Relaxed structures: ScCuSTe

In ScCuSTe, one Sc atom in 8 was replaced by Ti, Zr or Pb. All runs used one cell of 32 atoms, in which the atoms and the lattice relaxed.

Ti substituting for Sc in ScCuSTe (Pmm2), 1 in 8, spin-polarized, relaxed in r2SCAN (VASP):
{"group": "Fmm2", "cell": {"a": 9.539, "b": 16.051, "c": 18.004}, "sites": [["Cu", "16e", 0.2482, 0.1249, 0.0152], ["Cu", "16e", 0.2489, 0.1248, 0.7651], ["S", "8b", 0.25, 0.25, 0.1991], ["S", "8b", 0.25, 0.25, 0.4489], ["S", "8d", 0.2428, 0, 0.9503], ["S", "8d", 0.25, 0, 0.6986], ["Sc", "4a", 0, 0, 0.2231], ["Sc", "4a", 0, 0, 0.4706], ["Sc", "4a", 0, 0, 0.7234], ["Sc", "8c", 0, 0.2471, 0.9738], ["Sc", "8c", 0, 0.2497, 0.7249], ["Te", "8c", 0, 0.1228, 0.0886], ["Te", "8c", 0, 0.1237, 0.8393], ["Te", "8c", 0, 0.1246, 0.5873], ["Te", "8c", 0, 0.1247, 0.3394], ["Ti", "4a", 0, 0, 0.9763]]}

Ti substituting for Sc in ScCuSTe (Pmm2), 1 in 8, spin-polarized, relaxed in PBEsol (VASP):
{"group": "Fmm2", "cell": {"a": 9.363, "b": 15.63, "c": 17.896}, "sites": [["Cu", "16e", 0.2478, 0.1244, 0.0145], ["Cu", "16e", 0.2489, 0.1248, 0.7652], ["S", "8b", 0.25, 0.25, 0.1961], ["S", "8b", 0.25, 0.25, 0.4456], ["S", "8d", 0.2418, 0, 0.9467], ["S", "8d", 0.2494, 0, 0.1957], ["Sc", "4a", 0, 0, 0.2259], ["Sc", "4a", 0, 0, 0.4711], ["Sc", "4a", 0, 0, 0.7241], ["Sc", "8c", 0, 0.2469, 0.9746], ["Sc", "8c", 0, 0.2493, 0.7262], ["Te", "8c", 0, 0.1218, 0.0904], ["Te", "8c", 0, 0.123, 0.8418], ["Te", "8c", 0, 0.1246, 0.5891], ["Te", "8c", 0, 0.1254, 0.342], ["Ti", "4a", 0, 0, 0.9781]]}

Zr substituting for Sc in ScCuSTe (Pmm2), 1 in 8, spin-polarized, relaxed in r2SCAN (VASP):
{"group": "Fmm2", "cell": {"a": 9.628, "b": 16.045, "c": 17.969}, "sites": [["Cu", "16e", 0.2475, 0.1236, 0.0148], ["Cu", "16e", 0.2497, 0.1252, 0.2655], ["S", "8b", 0.25, 0.25, 0.2002], ["S", "8b", 0.25, 0.25, 0.4508], ["S", "8d", 0.2498, 0, 0.2005], ["S", "8d", 0.2499, 0, 0.9477], ["Sc", "4a", 0, 0, 0.2237], ["Sc", "4a", 0, 0, 0.4718], ["Sc", "4a", 0, 0, 0.7218], ["Sc", "8c", 0, 0.2471, 0.9715], ["Sc", "8c", 0, 0.2496, 0.7237], ["Te", "8c", 0, 0.1244, 0.8392], ["Te", "8c", 0, 0.1246, 0.0903], ["Te", "8c", 0, 0.1249, 0.5874], ["Te", "8c", 0, 0.1254, 0.3396], ["Zr", "4a", 0, 0, 0.9743]]}

Zr substituting for Sc in ScCuSTe (Pmm2), 1 in 8, spin-polarized, relaxed in PBEsol (VASP):
{"group": "Fmm2", "cell": {"a": 9.442, "b": 15.675, "c": 17.863}, "sites": [["Cu", "16e", 0.2477, 0.1237, 0.0143], ["Cu", "16e", 0.2499, 0.125, 0.2652], ["S", "8b", 0.25, 0.25, 0.1969], ["S", "8b", 0.25, 0.25, 0.4471], ["S", "8d", 0.2495, 0, 0.197], ["S", "8d", 0.2498, 0, 0.9441], ["Sc", "4a", 0, 0, 0.226], ["Sc", "4a", 0, 0, 0.473], ["Sc", "4a", 0, 0, 0.7236], ["Sc", "8c", 0, 0.2481, 0.9735], ["Sc", "8c", 0, 0.2493, 0.7253], ["Te", "8c", 0, 0.1244, 0.8414], ["Te", "8c", 0, 0.1246, 0.5896], ["Te", "8c", 0, 0.1249, 0.0923], ["Te", "8c", 0, 0.1256, 0.3417], ["Zr", "4a", 0, 0, 0.9764]]}

Pb substituting for Sc in ScCuSTe (Pmm2), 1 in 8, relaxed in r2SCAN (VASP):
{"group": "Fmm2", "cell": {"a": 9.817, "b": 16.222, "c": 18.138}, "sites": [["Cu", "16e", 0.239, 0.126, 0.5152], ["Cu", "16e", 0.2459, 0.1247, 0.2641], ["Pb", "4a", 0, 0, 0.9611], ["S", "8b", 0.25, 0.25, 0.203], ["S", "8b", 0.25, 0.25, 0.4532], ["S", "8d", 0.2266, 0, 0.4525], ["S", "8d", 0.2491, 0, 0.7023], ["Sc", "4a", 0, 0, 0.2193], ["Sc", "4a", 0, 0, 0.4944], ["Sc", "4a", 0, 0, 0.7232], ["Sc", "8c", 0, 0.2438, 0.2185], ["Sc", "8c", 0, 0.2499, 0.4704], ["Te", "8c", 0, 0.124, 0.3358], ["Te", "8c", 0, 0.128, 0.0887], ["Te", "8c", 0, 0.1305, 0.8318], ["Te", "8c", 0, 0.1316, 0.5935]]}

Pb substituting for Sc in ScCuSTe (Pmm2), 1 in 8, relaxed in PBEsol (VASP):
{"group": "Fmm2", "cell": {"a": 9.617, "b": 15.855, "c": 18.032}, "sites": [["Cu", "16e", 0.2399, 0.1268, 0.515], ["Cu", "16e", 0.2468, 0.1243, 0.2634], ["Pb", "4a", 0, 0, 0.965], ["S", "8b", 0.25, 0.25, 0.1997], ["S", "8b", 0.25, 0.25, 0.4491], ["S", "8d", 0.2252, 0, 0.4492], ["S", "8d", 0.2492, 0, 0.698], ["Sc", "4a", 0, 0, 0.2197], ["Sc", "4a", 0, 0, 0.4972], ["Sc", "4a", 0, 0, 0.7231], ["Sc", "8c", 0, 0.244, 0.222], ["Sc", "8c", 0, 0.2494, 0.4711], ["Te", "8c", 0, 0.1224, 0.3385], ["Te", "8c", 0, 0.1286, 0.0908], ["Te", "8c", 0, 0.1295, 0.8339], ["Te", "8c", 0, 0.1331, 0.5957]]}
